Relaxed point defects in Ta2Cs2W9S22 (Amm2)

Each is one defect in a periodic cell, named by the atoms that it adds and removes. Nearby atoms may have rearranged, and its site needn't be the most stable one. Unless it was free, the lattice is the bulk crystal's, which may come from another functional.

One interstitial Ta atom (Cs4S44Ta5W18, charge -2, atomic moments summing to 0.4 μB), loosely relaxed in r2SCAN:
71
Lattice="9.1559 0 -5.5694 -9.1559 0 -5.5694 0 17.6723 -2.7847" pbc="T T T"
W -0.048 17.613 -13.857
S -1.589 14.415 -12.062
S 1.52 14.413 -12.082
S -1.553 17.629 -11.985
S 1.539 17.564 -12.044
W 0.073 3.146 -11.057
W 0.068 6.385 -11.132
W -0.005 9.559 -11.125
Ta -0.037 12.774 -11.122
W -0.021 15.991 -11.104
S -1.516 6.396 -9.313
S 1.606 6.437 -9.282
S -1.559 9.559 -9.281
S 1.537 9.605 -9.272
S 1.551 15.939 -9.286
S -1.559 16.003 -9.259
S -1.525 3.123 -9.24
S 1.628 3.12 -9.235
S -1.603 12.779 -9.24
S 1.52 12.778 -9.226
Ta 0.05 4.773 -8.356
W 0.039 17.572 -8.377
W 0.052 1.527 -8.311
W 0.015 7.995 -8.344
W -0.037 11.165 -8.342
W -0.037 14.388 -8.337
Cs -4.485 5.725 -7.73
Cs 4.705 3.118 -7.554
S 1.65 4.845 -6.557
S 1.642 17.511 -6.551
S -1.577 17.575 -6.557
S 1.656 1.478 -6.494
S 7.736 4.741 -6.505
S -1.532 7.929 -6.485
S 7.635 7.94 -6.49
S -7.576 8.003 -6.493
S 1.57 8.021 -6.502
S -1.608 11.113 -6.504
S 7.565 11.127 -6.488
S -7.622 11.154 -6.505
S 1.524 11.159 -6.496
S -1.62 14.405 -6.506
S 1.499 14.394 -6.474
S -1.425 1.59 -6.43
S 7.585 1.583 -6.368
S -1.433 4.715 -6.402
S -7.487 4.757 -6.39
S -7.466 1.543 -6.32
W 0.209 3.149 -5.581
W 0.079 6.396 -5.565
W -0.019 9.562 -5.559
Cs -4.61 12.761 -5.563
Ta -0.062 12.764 -5.55
W -0.071 15.991 -5.555
Cs 4.592 15.915 -5.495
S 2.272 3.705 -4.051
S -1.23 3.032 -3.663
S -1.448 6.325 -3.687
S 1.641 6.53 -3.726
S -1.565 9.557 -3.701
S 1.531 9.625 -3.714
S -1.613 12.781 -3.65
S 1.51 12.797 -3.673
S -1.608 16.02 -3.686
S 1.501 16.01 -3.697
Ta 2.56 1.796 -2.891
Ta 0.221 4.766 -2.773
W 0.022 8.007 -2.771
W -0.037 11.175 -2.771
W -0.05 14.407 -2.777
W -0.011 1.261 -2.57

One interstitial Ta atom (Cs4S44Ta5W18, charge -4, atomic moments summing to 0.3 μB), relaxed in r2SCAN:
71
Lattice="9.1559 0 -5.5694 -9.1559 0 -5.5694 0 17.6723 -2.7847" pbc="T T T"
W -0.052 17.616 -13.881
S -1.582 14.407 -12.066
S 1.543 14.44 -12.065
S -1.577 17.61 -12.012
S 1.505 17.579 -12.035
W 0.026 3.15 -11.056
W 0.051 6.404 -11.135
W 0.02 9.566 -11.132
Ta -0.009 12.788 -11.125
W -0.035 15.994 -11.102
S -1.583 3.141 -9.253
S -1.542 6.435 -9.315
S 1.584 6.422 -9.277
S -1.539 9.583 -9.289
S 1.561 9.605 -9.275
S 1.542 15.995 -9.271
S 1.569 3.14 -9.224
S -1.577 12.791 -9.24
S 1.548 12.806 -9.23
S -1.565 16.01 -9.244
W -0.015 1.535 -8.331
Ta -0.009 4.793 -8.348
W 0.018 8.007 -8.345
W -0.005 11.179 -8.347
W -0.02 14.414 -8.34
W -0.001 17.594 -8.327
Cs -4.49 5.286 -7.991
Cs 4.646 2.979 -7.465
S 1.585 1.489 -6.502
S -1.506 1.555 -6.458
S 1.6 4.816 -6.545
S 7.7 4.758 -6.503
S -7.558 7.992 -6.493
S -1.528 7.966 -6.485
S 1.579 8.011 -6.508
S 7.643 7.966 -6.506
S -1.572 11.138 -6.506
S 7.599 11.139 -6.496
S -7.585 11.162 -6.501
S 1.562 11.168 -6.505
S -1.577 14.429 -6.496
S 1.54 14.425 -6.485
S -1.582 17.611 -6.503
S 1.771 17.622 -6.522
S 7.569 1.572 -6.379
S -7.52 4.752 -6.404
S -1.518 4.785 -6.403
S -7.44 1.559 -6.229
W 0.101 3.143 -5.646
W 0.06 6.41 -5.565
W 0.011 9.575 -5.567
Cs -4.579 12.85 -5.573
Ta -0.016 12.78 -5.552
W -0.022 16.049 -5.583
Cs 4.614 15.934 -5.487
S 2.056 3.459 -4.033
S -1.259 3.011 -3.658
S -1.458 6.349 -3.686
S 1.651 6.48 -3.736
S -1.529 9.571 -3.706
S 1.566 9.617 -3.719
S -1.574 12.781 -3.661
S 1.553 12.806 -3.672
S -1.573 16 -3.71
S 1.53 16.02 -3.696
Ta 0.181 4.762 -2.791
W 0.046 8.005 -2.778
W 0.004 11.181 -2.774
W -0.019 14.396 -2.764
Ta 2.726 1.754 -2.697
W 0.015 1.285 -2.547

One interstitial W atom (Cs4S44Ta4W19, charge +2, atomic moments summing to 3.2 μB), loosely relaxed in r2SCAN:
71
Lattice="9.1559 0 -5.5694 -9.1559 0 -5.5694 0 17.6723 -2.7847" pbc="T T T"
S -1.575 14.588 -12.052
S 1.54 14.591 -12.054
W -0.024 0.082 -11.12
W -0.018 3.28 -11.119
W -0.018 6.528 -11.116
W -0.017 9.716 -11.106
Ta -0.014 12.946 -11.11
W -0.022 16.167 -11.105
S -1.571 0.08 -9.261
S 1.512 0.075 -9.267
S -1.577 3.244 -9.281
S 1.538 3.265 -9.276
S -1.57 6.568 -9.275
S 1.548 6.558 -9.272
S 1.538 9.741 -9.264
S -1.567 9.757 -9.273
S -1.565 16.153 -9.259
S 1.536 16.158 -9.264
S 1.543 12.948 -9.213
S -1.568 12.951 -9.213
Cs 4.554 1.543 -8.575
Ta -0.022 4.908 -8.362
W -0.02 8.157 -8.351
W -0.024 1.67 -8.331
W -0.013 11.328 -8.329
W -0.011 14.571 -8.327
S -7.632 1.681 -6.48
S -1.568 1.65 -6.484
S 1.519 1.68 -6.475
S 7.589 1.682 -6.471
S -1.612 4.832 -6.49
S -7.629 8.119 -6.472
S 1.494 8.119 -6.475
S 7.585 8.129 -6.452
S -1.596 8.197 -6.517
S -7.618 11.297 -6.487
S -1.572 11.321 -6.487
S 1.538 11.298 -6.478
S 7.582 11.302 -6.477
S -1.571 14.594 -6.485
S 1.545 14.593 -6.482
S -7.61 4.905 -6.433
S 1.498 4.9 -6.445
S 7.575 4.898 -6.424
W -2.938 6.511 -5.602
Cs -4.602 12.903 -5.564
Cs 4.561 12.972 -5.567
W -0.013 0.074 -5.549
W -0.042 3.26 -5.543
W -0.054 6.526 -5.543
W -0.028 9.73 -5.527
Ta -0.014 12.954 -5.541
W -0.011 16.17 -5.534
Cs 4.539 5.024 -4.385
S -1.551 0.069 -3.696
S 1.533 0.088 -3.688
S -1.584 3.261 -3.696
S 1.528 3.257 -3.703
S 1.492 6.56 -3.69
S -1.581 9.748 -3.683
S 1.525 9.735 -3.682
S -1.569 16.16 -3.693
S 1.531 16.163 -3.687
S -1.599 6.544 -3.638
S 1.535 12.948 -3.64
S -1.574 12.954 -3.645
W -0.023 1.674 -2.76
W -0.025 11.326 -2.758
W -0.019 14.573 -2.758
Ta -0.025 4.887 -2.734
W -0.037 8.165 -2.742

One interstitial W atom (Cs4S44Ta4W19, charge -2, atomic moments summing to 1.5 μB), loosely relaxed in r2SCAN:
71
Lattice="9.1559 0 -5.5694 -9.1559 0 -5.5694 0 17.6723 -2.7847" pbc="T T T"
S 1.544 14.426 -12.15
S -1.58 14.474 -12.117
S 1.626 17.614 -12.132
W 0.032 3.191 -11.198
W 0.021 6.427 -11.19
W -0.015 9.598 -11.182
Ta -0.027 12.818 -11.177
W 0.022 16.051 -11.215
Cs 4.62 14.6 -10.455
S 1.615 3.199 -9.419
S -1.551 16.031 -9.369
S 1.68 15.962 -9.416
S -1.483 0.008 -9.307
S -1.491 3.144 -9.321
S -1.533 6.424 -9.339
S 1.591 6.469 -9.348
S -1.565 9.602 -9.333
S 1.538 9.627 -9.339
S -1.583 12.814 -9.283
S 1.537 12.813 -9.288
W 0.127 1.572 -8.453
Ta 0.059 4.807 -8.402
W 0.003 8.032 -8.401
W -0.024 11.194 -8.399
W -0.021 14.441 -8.42
Cs -4.523 4.764 -8.334
Cs 4.664 4.18 -8.208
W 0.024 17.42 -8.214
S 2.033 1.953 -6.808
S -7.606 8.029 -6.552
S -1.549 7.993 -6.552
S 1.548 8.041 -6.552
S 7.608 7.995 -6.551
S -7.621 11.189 -6.557
S -1.588 11.184 -6.554
S 1.538 11.19 -6.555
S 7.565 11.175 -6.551
S -1.571 14.479 -6.567
S 1.547 14.474 -6.561
S -1.255 1.484 -6.494
S -7.562 1.584 -6.509
S 7.642 1.585 -6.53
S -7.563 4.821 -6.507
S -1.476 4.751 -6.498
S 7.635 4.802 -6.525
S 1.635 4.892 -6.51
S 1.706 17.651 -6.36
W 2.601 0.13 -5.655
W 0.163 3.205 -5.627
W 0.026 6.433 -5.619
W -0.021 9.604 -5.614
Ta -0.027 12.828 -5.622
W -0.025 16.06 -5.578
Cs 4.554 12.927 -5.51
S -1.437 3.139 -3.82
S -1.539 6.417 -3.772
S 1.589 6.476 -3.773
S -1.568 9.604 -3.764
S 1.528 9.635 -3.764
S -1.561 0.011 -3.664
S 1.66 3.154 -3.749
S -1.593 12.822 -3.731
S 1.519 12.818 -3.724
S 1.534 16.009 -3.746
S -1.549 16.07 -3.716
W 0.061 1.573 -2.786
Ta 0.06 4.805 -2.839
W -0.001 8.03 -2.829
W -0.033 11.204 -2.829
W -0.031 14.432 -2.823
W 0.035 17.65 -2.815

One interstitial W atom (Cs4S44Ta4W19, charge -4, atomic moments summing to 1.2 μB), loosely relaxed in r2SCAN:
71
Lattice="9.1559 0 -5.5694 -9.1559 0 -5.5694 0 17.6723 -2.7847" pbc="T T T"
S 1.561 14.5 -12.152
S -1.537 14.508 -12.133
S -1.531 17.664 -12.139
W 0.002 3.203 -11.188
W -0.003 6.44 -11.185
W 0.003 9.625 -11.19
Ta 0.013 12.859 -11.183
W 0.022 16.127 -11.193
Cs 4.667 14.617 -10.524
S 1.559 3.174 -9.351
S 1.809 16.006 -9.393
S 1.606 0.005 -9.335
S -1.552 3.161 -9.338
S -1.564 6.455 -9.337
S 1.558 6.455 -9.339
S -1.548 9.641 -9.341
S 1.556 9.632 -9.345
S 1.576 12.849 -9.296
S -1.54 12.863 -9.293
S -1.513 16.114 -9.34
W 0.009 1.546 -8.421
Ta 0.005 4.808 -8.393
W 0.001 8.047 -8.406
W 0.01 11.218 -8.408
W 0.022 14.509 -8.441
W 2.909 17.633 -8.351
Cs -4.567 4.567 -8.317
W 0.055 17.613 -8.336
Cs 4.653 2.786 -7.741
S -7.592 1.617 -6.556
S 1.74 1.619 -6.566
S 1.555 8.029 -6.559
S 7.612 8.033 -6.557
S -7.59 11.214 -6.56
S -1.551 11.22 -6.562
S 1.58 11.211 -6.563
S 7.597 11.22 -6.56
S -1.524 14.511 -6.591
S 1.585 14.514 -6.584
S -1.472 1.54 -6.52
S 7.647 1.579 -6.547
S -7.595 4.827 -6.501
S -1.553 4.814 -6.503
S 1.577 4.814 -6.512
S 7.596 4.818 -6.519
S -7.607 8.029 -6.547
S -1.54 8.029 -6.549
W 0.009 3.2 -5.602
W 0.012 6.439 -5.62
W 0.009 9.625 -5.624
Ta 0.016 12.858 -5.638
W 0.019 16.113 -5.627
Cs 4.587 13.184 -5.546
S -1.526 0.021 -3.772
S -1.537 3.191 -3.78
S 1.592 3.185 -3.79
S -1.549 6.46 -3.772
S 1.581 6.468 -3.773
S -1.538 9.641 -3.773
S 1.555 9.645 -3.769
S -1.517 16.086 -3.772
S 1.57 16.059 -3.779
S 1.563 12.848 -3.736
S -1.552 12.852 -3.748
S 1.814 0.016 -3.635
W 0.022 1.611 -2.854
W 0.006 14.471 -2.853
Ta 0.017 4.826 -2.834
W 0.009 8.049 -2.834
W 0.004 11.233 -2.839
W 0.038 17.661 -2.836

One interstitial W atom (Cs4S44Ta4W19, charge +3, atomic moments summing to 2.5 μB), loosely relaxed in r2SCAN:
71
Lattice="9.1559 0 -5.5694 -9.1559 0 -5.5694 0 17.6723 -2.7847" pbc="T T T"
S 1.54 14.593 -12.052
S -1.573 14.588 -12.05
W -0.024 0.08 -11.116
W -0.017 3.274 -11.113
W -0.021 6.53 -11.121
W -0.019 9.717 -11.114
Ta -0.013 12.947 -11.109
W -0.024 16.166 -11.099
S -1.575 0.075 -9.257
S 1.504 0.076 -9.26
S -1.586 3.243 -9.279
S 1.528 3.267 -9.264
S -1.581 6.574 -9.29
S 1.544 6.553 -9.276
S 1.54 9.741 -9.273
S -1.567 9.766 -9.282
S -1.565 16.151 -9.254
S 1.538 16.159 -9.261
S 1.544 12.946 -9.211
S -1.565 12.95 -9.209
Cs 4.551 1.458 -8.553
Ta -0.039 4.918 -8.37
W -0.021 8.159 -8.367
W -0.034 1.67 -8.324
W -0.012 11.325 -8.328
W -0.009 14.572 -8.326
S -1.599 8.208 -6.558
S -1.571 1.649 -6.474
S -7.627 1.677 -6.47
S 1.51 1.682 -6.472
S 7.593 1.677 -6.467
S 1.483 4.902 -6.453
S -7.637 8.119 -6.488
S 1.494 8.127 -6.483
S 7.583 8.131 -6.456
S -7.619 11.297 -6.49
S -1.575 11.327 -6.49
S 1.534 11.292 -6.473
S 7.58 11.307 -6.475
S -1.566 14.596 -6.484
S 1.547 14.591 -6.481
S -7.605 4.902 -6.424
S -1.607 4.863 -6.445
S 7.586 4.891 -6.426
Cs -4.605 12.946 -5.565
Cs 4.562 13.006 -5.559
W -0.013 0.071 -5.542
W -0.047 3.261 -5.526
W -0.04 6.534 -5.537
W -2.891 6.593 -5.545
W -0.04 9.728 -5.531
Ta -0.015 12.955 -5.54
W -0.005 16.168 -5.529
Cs 4.532 4.986 -4.55
S -1.544 0.065 -3.688
S 1.538 0.082 -3.685
S -1.581 3.249 -3.68
S 1.544 3.245 -3.706
S 1.5 6.563 -3.691
S 1.516 9.737 -3.685
S -1.592 9.757 -3.685
S -1.567 16.159 -3.69
S 1.535 16.162 -3.681
S -1.587 6.503 -3.62
S 1.531 12.945 -3.637
S -1.574 12.958 -3.644
W -0.015 1.669 -2.753
W -0.05 8.167 -2.758
W -0.031 11.328 -2.756
W -0.019 14.574 -2.755
Ta -0.006 4.866 -2.733

One interstitial W atom (Cs4S44Ta4W19, charge +1, atomic moments summing to 3.9 μB), loosely relaxed in r2SCAN:
71
Lattice="9.1559 0 -5.5694 -9.1559 0 -5.5694 0 17.6723 -2.7847" pbc="T T T"
S -1.57 14.589 -12.054
S 1.546 14.59 -12.056
W -0.018 0.084 -11.121
W -0.014 3.285 -11.124
W -0.019 6.527 -11.121
W -0.014 9.712 -11.109
Ta -0.01 12.945 -11.113
W -0.015 16.168 -11.108
S -1.563 0.084 -9.261
S 1.52 0.08 -9.267
S -1.569 3.25 -9.285
S 1.538 3.275 -9.277
S -1.57 6.567 -9.278
S 1.549 6.558 -9.276
S 1.538 9.732 -9.263
S -1.565 9.751 -9.275
S -1.558 16.156 -9.262
S 1.54 16.16 -9.265
S 1.546 12.946 -9.215
S -1.565 12.95 -9.216
Cs 4.556 1.633 -8.573
Ta -0.021 4.919 -8.357
W -0.019 1.675 -8.331
W -0.024 8.151 -8.344
W -0.011 11.324 -8.333
W -0.007 14.571 -8.33
S -7.628 1.684 -6.482
S -1.562 1.659 -6.481
S 1.525 1.687 -6.473
S 7.595 1.684 -6.473
S -1.644 4.81 -6.506
S -7.629 8.117 -6.482
S 1.489 8.106 -6.467
S 7.583 8.127 -6.459
S -1.633 8.204 -6.52
S -7.616 11.294 -6.491
S -1.568 11.315 -6.489
S 1.541 11.292 -6.481
S 7.586 11.301 -6.482
S -1.568 14.591 -6.487
S 1.549 14.591 -6.484
S -7.611 4.909 -6.448
S 1.502 4.911 -6.437
S 7.572 4.899 -6.432
W -0.009 0.077 -5.55
W -2.963 6.482 -5.609
W -0.061 6.519 -5.557
Cs -4.597 12.854 -5.566
Cs 4.563 12.931 -5.572
W -0.033 3.267 -5.534
W -0.026 9.726 -5.525
Ta -0.011 12.949 -5.544
W -0.008 16.17 -5.538
Cs 4.538 5.043 -4.214
S -1.551 0.071 -3.698
S 1.536 0.088 -3.689
S -1.583 3.262 -3.696
S 1.532 3.261 -3.698
S 1.479 6.564 -3.715
S -1.583 9.749 -3.687
S 1.523 9.731 -3.686
S -1.563 16.162 -3.694
S 1.535 16.164 -3.691
S -1.658 6.546 -3.615
S 1.54 12.947 -3.644
S -1.571 12.955 -3.648
W -0.02 1.673 -2.761
W -0.023 11.326 -2.762
W -0.014 14.573 -2.76
Ta -0.032 4.896 -2.749
W -0.041 8.161 -2.746

One interstitial W atom (Cs4S44Ta4W19, charge -1, atomic moments summing to 2.3 μB), relaxed in r2SCAN:
71
Lattice="9.1559 0 -5.5694 -9.1559 0 -5.5694 0 17.6723 -2.7847" pbc="T T T"
S 1.544 14.444 -12.127
S -1.571 14.473 -12.094
S 1.608 17.616 -12.13
W 0.022 3.177 -11.211
W 0.024 6.416 -11.198
W 0 9.592 -11.174
Ta -0.012 12.819 -11.165
W 0.018 16.067 -11.187
Cs 4.584 14.585 -10.424
S 1.6 3.187 -9.428
S 1.591 6.462 -9.355
S -1.501 0 -9.308
S -1.503 3.148 -9.335
S -1.526 6.425 -9.343
S -1.55 9.604 -9.325
S 1.551 9.625 -9.331
S -1.559 12.82 -9.267
S 1.546 12.826 -9.27
S -1.54 16.036 -9.34
S 1.637 16.047 -9.339
W 0.103 1.573 -8.446
Cs 4.63 4.619 -8.432
Cs -4.522 4.783 -8.408
Ta 0.058 4.801 -8.41
W 0.014 8.028 -8.398
W -0.008 11.194 -8.387
W -0.014 14.449 -8.369
W 0.007 17.536 -8.283
S 2.009 1.931 -6.871
S 1.562 8.03 -6.55
S -1.581 14.443 -6.556
S -1.343 1.531 -6.524
S -7.575 1.568 -6.517
S 7.633 1.57 -6.547
S -1.468 4.743 -6.496
S -7.565 4.803 -6.515
S 7.63 4.792 -6.539
S 1.636 4.869 -6.518
S -7.596 8.018 -6.548
S -1.537 7.985 -6.55
S 7.618 7.993 -6.549
S -7.607 11.185 -6.546
S -1.577 11.167 -6.547
S 1.548 11.178 -6.543
S 7.583 11.17 -6.537
S 1.554 14.45 -6.532
S -1.553 17.645 -6.482
S 1.651 17.596 -6.362
W 2.668 0.231 -5.597
W 0.167 3.169 -5.648
W 0.038 6.424 -5.622
W -0.007 9.591 -5.605
Ta -0.021 12.809 -5.603
W -0.033 16.01 -5.578
Cs 4.57 12.76 -5.456
S -1.446 3.123 -3.826
S 1.654 3.124 -3.757
S -1.522 6.415 -3.778
S 1.595 6.461 -3.774
S -1.554 9.596 -3.756
S 1.541 9.627 -3.755
S -1.588 12.811 -3.711
S 1.525 12.816 -3.703
S 1.527 16.004 -3.74
S -1.555 16.055 -3.715
W 0.055 1.549 -2.801
Ta 0.062 4.786 -2.85
W 0.012 8.023 -2.825
W -0.021 11.196 -2.817
W -0.029 14.431 -2.809
W 0.024 17.644 -2.817

One interstitial W atom (Cs4S44Ta4W19, charge -3, atomic moments summing to 0.5 μB), relaxed in r2SCAN:
71
Lattice="9.1559 0 -5.5694 -9.1559 0 -5.5694 0 17.6723 -2.7847" pbc="T T T"
S -1.552 14.501 -12.128
S 1.553 14.499 -12.149
S -1.544 17.668 -12.141
W -0.006 3.198 -11.198
W 0 6.439 -11.188
W 0.008 9.622 -11.187
Ta 0.01 12.857 -11.184
W 0.007 16.121 -11.212
Cs 4.647 14.62 -10.521
S 1.549 3.17 -9.363
S 1.774 16.004 -9.388
S 1.595 -0.001 -9.344
S -1.556 3.165 -9.343
S -1.559 6.458 -9.339
S 1.562 6.454 -9.342
S -1.54 9.642 -9.335
S 1.558 9.634 -9.34
S 1.576 12.848 -9.296
S -1.539 12.859 -9.289
S -1.476 16.113 -9.32
W 0.004 1.547 -8.427
Ta 0.005 4.81 -8.399
W 0.006 8.046 -8.403
W 0.014 11.224 -8.404
W 0.022 14.479 -8.395
W 0.097 17.668 -8.376
W 2.881 17.669 -8.361
Cs -4.567 4.679 -8.313
Cs 4.645 3.025 -7.735
S -7.6 1.613 -6.555
S 7.631 1.581 -6.559
S 1.768 1.661 -6.602
S 1.559 8.027 -6.558
S 7.615 8.032 -6.555
S -7.589 11.212 -6.557
S -1.547 11.21 -6.558
S 1.581 11.199 -6.56
S 7.601 11.211 -6.557
S -1.526 14.489 -6.578
S 1.6 14.495 -6.57
S -1.489 17.669 -6.58
S -1.478 1.551 -6.534
S -7.599 4.821 -6.505
S -1.543 4.809 -6.503
S 1.573 4.817 -6.513
S 7.597 4.823 -6.526
S -7.603 8.027 -6.547
S -1.539 8.027 -6.55
W 0.018 3.189 -5.61
W 0.013 6.442 -5.62
W 0.011 9.618 -5.619
Ta 0.021 12.846 -5.627
W 0.022 16.063 -5.63
Cs 4.592 12.995 -5.54
S -1.53 3.179 -3.792
S 1.596 3.175 -3.785
S -1.549 6.458 -3.774
S 1.58 6.466 -3.774
S -1.536 9.637 -3.77
S 1.556 9.642 -3.764
S -1.523 16.083 -3.775
S 1.559 16.056 -3.77
S -1.554 12.845 -3.742
S 1.562 12.848 -3.722
S 1.815 -0.001 -3.617
W 0.019 1.605 -2.846
Ta 0.018 4.822 -2.841
W 0.011 8.047 -2.832
W 0.005 11.229 -2.834
W -0.002 14.469 -2.845
W 0.025 17.669 -2.839

One interstitial W atom (Cs4S44Ta4W19, charge -5, atomic moments summing to 0.4 μB), relaxed in r2SCAN:
71
Lattice="9.1559 0 -5.5694 -9.1559 0 -5.5694 0 17.6723 -2.7847" pbc="T T T"
S -1.533 14.516 -12.122
S 1.558 14.506 -12.137
S -1.521 17.669 -12.119
S 1.605 17.67 -12.103
W 0.006 3.195 -11.202
W 0.003 6.435 -11.19
W 0.007 9.624 -11.192
Ta 0.012 12.861 -11.177
W 0.021 16.123 -11.146
Cs 4.669 14.752 -10.551
S 1.556 3.162 -9.354
S 1.801 16.037 -9.352
S -1.534 3.151 -9.338
S -1.56 6.448 -9.342
S 1.566 6.448 -9.344
S -1.544 9.637 -9.342
S 1.563 9.632 -9.348
S -1.544 12.858 -9.287
S 1.578 12.854 -9.292
S -1.544 16.107 -9.317
W 0.02 1.545 -8.363
Ta 0.011 4.807 -8.392
W 0.008 8.044 -8.412
W 0.014 11.214 -8.407
W 0.017 14.513 -8.432
Cs -4.569 4.43 -8.337
Cs 4.667 2.891 -7.78
S -7.588 1.606 -6.559
S 1.793 1.629 -6.567
S -7.602 8.027 -6.55
S -1.539 8.031 -6.558
S 1.569 8.031 -6.567
S 7.618 8.029 -6.561
S -7.589 11.218 -6.557
S -1.547 11.215 -6.56
S 1.587 11.211 -6.562
S 7.599 11.219 -6.559
S -1.527 14.494 -6.583
S 1.583 14.51 -6.583
S -1.544 1.563 -6.534
S 7.639 1.578 -6.543
S -7.591 4.82 -6.514
S -1.546 4.814 -6.503
S 1.581 4.813 -6.51
S 7.602 4.815 -6.528
S 1.802 17.67 -6.437
W 0.016 3.161 -5.653
W -0.026 -0.001 -5.568
W 2.909 -0.001 -5.562
W 0.017 6.452 -5.624
W 0.016 9.623 -5.629
Ta 0.02 12.851 -5.633
Cs 4.589 13.242 -5.552
W 0.014 16.102 -5.634
S -1.558 -0.002 -3.759
S -1.526 3.173 -3.799
S 1.579 3.157 -3.798
S -1.546 6.453 -3.778
S 1.587 6.456 -3.775
S -1.532 9.637 -3.776
S 1.559 9.642 -3.769
S -1.515 16.087 -3.761
S 1.566 16.06 -3.777
S 1.567 12.848 -3.73
S -1.551 12.851 -3.743
W 0.014 1.564 -2.842
Ta 0.018 4.817 -2.847
W 0.015 8.042 -2.838
W 0.007 11.232 -2.837
W 0.007 14.47 -2.847
W 0.036 17.67 -2.831

One interstitial S atom (Cs4S45Ta4W18, charge +2), loosely relaxed in r2SCAN:
71
Lattice="9.1559 0 -5.5694 -9.1559 0 -5.5694 0 17.6723 -2.7847" pbc="T T T"
S 2.031 16.683 -12.245
S 1.567 14.205 -12.067
S -1.529 14.51 -12.094
W 0.047 3.243 -11.156
W -0.091 6.453 -11.143
W -0.126 9.595 -11.12
Ta -0.096 12.772 -11.108
W 0.131 15.929 -11.067
S 2.034 0.984 -9.458
S -1.201 -0.001 -9.286
S -1.528 3.159 -9.308
S 1.568 3.463 -9.284
S -1.668 6.484 -9.3
S 1.446 6.538 -9.285
S 1.429 9.636 -9.279
S -1.681 9.653 -9.272
S -1.498 16.099 -9.303
S 1.48 12.792 -9.225
S -1.643 12.877 -9.208
S 1.612 16 -9.2
Cs -4.62 4.889 -8.38
W 0.132 1.741 -8.282
Ta -0.094 4.897 -8.322
Cs 4.545 5.097 -8.284
W -0.127 8.077 -8.334
W -0.106 11.221 -8.346
W -0.023 14.458 -8.339
S -7.48 1.709 -6.645
S -1.496 1.573 -6.518
S -7.628 4.903 -6.477
S -7.712 8.041 -6.492
S -1.669 8.033 -6.48
S 1.438 8.041 -6.5
S 7.488 8.008 -6.5
S -7.707 11.132 -6.499
S -1.64 11.215 -6.489
S 1.467 11.168 -6.512
S 7.489 11.183 -6.52
S 1.547 14.433 -6.523
S -1.577 14.53 -6.488
S 7.767 1.531 -6.45
S 1.613 1.671 -6.415
S -1.639 4.799 -6.422
S 7.567 4.776 -6.45
S 1.482 4.881 -6.44
W -8.838 -0.002 -5.612
W 0.077 -0.001 -5.581
W -0.021 3.214 -5.554
W -0.099 6.456 -5.562
Ta -0.049 12.837 -5.567
Cs 4.534 12.774 -5.599
W 0.054 16.072 -5.595
W -0.105 9.611 -5.55
Cs -4.61 12.581 -5.499
S 1.676 15.96 -3.861
S -1.485 -0.001 -3.735
S 1.612 -0.001 -3.732
S -1.576 3.141 -3.704
S 1.548 3.238 -3.738
S -1.637 6.457 -3.71
S 1.469 6.502 -3.727
S -1.656 9.643 -3.707
S 1.452 9.621 -3.712
S 1.53 12.765 -3.693
S -1.586 12.887 -3.663
S -1.387 16.137 -3.665
W 0.054 1.598 -2.81
Ta -0.05 4.833 -2.782
W -0.104 8.056 -2.767
W -0.085 11.209 -2.789
W 0.048 14.424 -2.801

One interstitial S atom (Cs4S45Ta4W18, charge -2), relaxed in r2SCAN:
71
Lattice="9.1559 0 -5.5694 -9.1559 0 -5.5694 0 17.6723 -2.7847" pbc="T T T"
S -1.561 14.479 -12.105
S 1.532 14.467 -12.112
S -1.564 17.666 -12.083
S 1.541 17.666 -12.1
W -0.017 3.198 -11.172
W -0.002 6.433 -11.16
W 0 9.619 -11.16
Ta -0.009 12.827 -11.159
W -0.002 16.076 -11.162
Cs -4.574 15.097 -10.399
S -1.563 3.179 -9.32
S 1.532 3.193 -9.328
S -1.57 6.465 -9.319
S 1.561 6.458 -9.317
S -1.543 9.639 -9.306
S 1.547 9.634 -9.31
S -1.558 12.85 -9.267
S 1.57 12.838 -9.285
S -1.512 16.076 -9.29
S 1.564 16.065 -9.315
Cs 4.581 2.03 -8.459
W -0.001 1.584 -8.376
Ta -0.01 4.833 -8.375
W 0.001 8.042 -8.375
W 0.007 11.229 -8.375
W 0.024 14.461 -8.387
W 0.024 17.667 -8.375
Cs -4.574 2.769 -7.492
S -7.635 1.586 -6.508
S -1.513 1.585 -6.508
S 1.565 1.594 -6.53
S 7.6 1.595 -6.53
S -7.594 4.813 -6.48
S -1.554 4.813 -6.481
S 1.571 4.822 -6.501
S 7.593 4.822 -6.501
S -7.608 8.024 -6.52
S -1.54 8.024 -6.52
S 1.552 8.025 -6.527
S 7.612 8.025 -6.527
S -7.593 11.202 -6.531
S -1.555 11.202 -6.531
S 1.577 11.197 -6.536
S 7.587 11.197 -6.536
S -1.523 14.467 -6.543
S 1.57 14.478 -6.536
S -1.532 17.666 -6.532
S 1.572 17.666 -6.513
Cs -4.574 15.655 -5.732
S -4.573 0.046 -5.556
W 0.025 3.198 -5.603
W 0.01 6.433 -5.59
W 0.008 9.619 -5.591
Ta 0.017 12.827 -5.59
W 0.01 16.075 -5.593
S -1.524 3.193 -3.76
S 1.571 3.179 -3.75
S -1.553 6.458 -3.748
S 1.578 6.464 -3.75
S -1.539 9.634 -3.741
S 1.551 9.639 -3.737
S -1.562 12.838 -3.715
S 1.566 12.85 -3.697
S -1.556 16.065 -3.746
S 1.52 16.075 -3.72
W 0.009 1.584 -2.808
Ta 0.017 4.832 -2.806
W 0.007 8.042 -2.806
W 0.001 11.229 -2.806
W -0.016 14.461 -2.818
W -0.016 17.667 -2.805
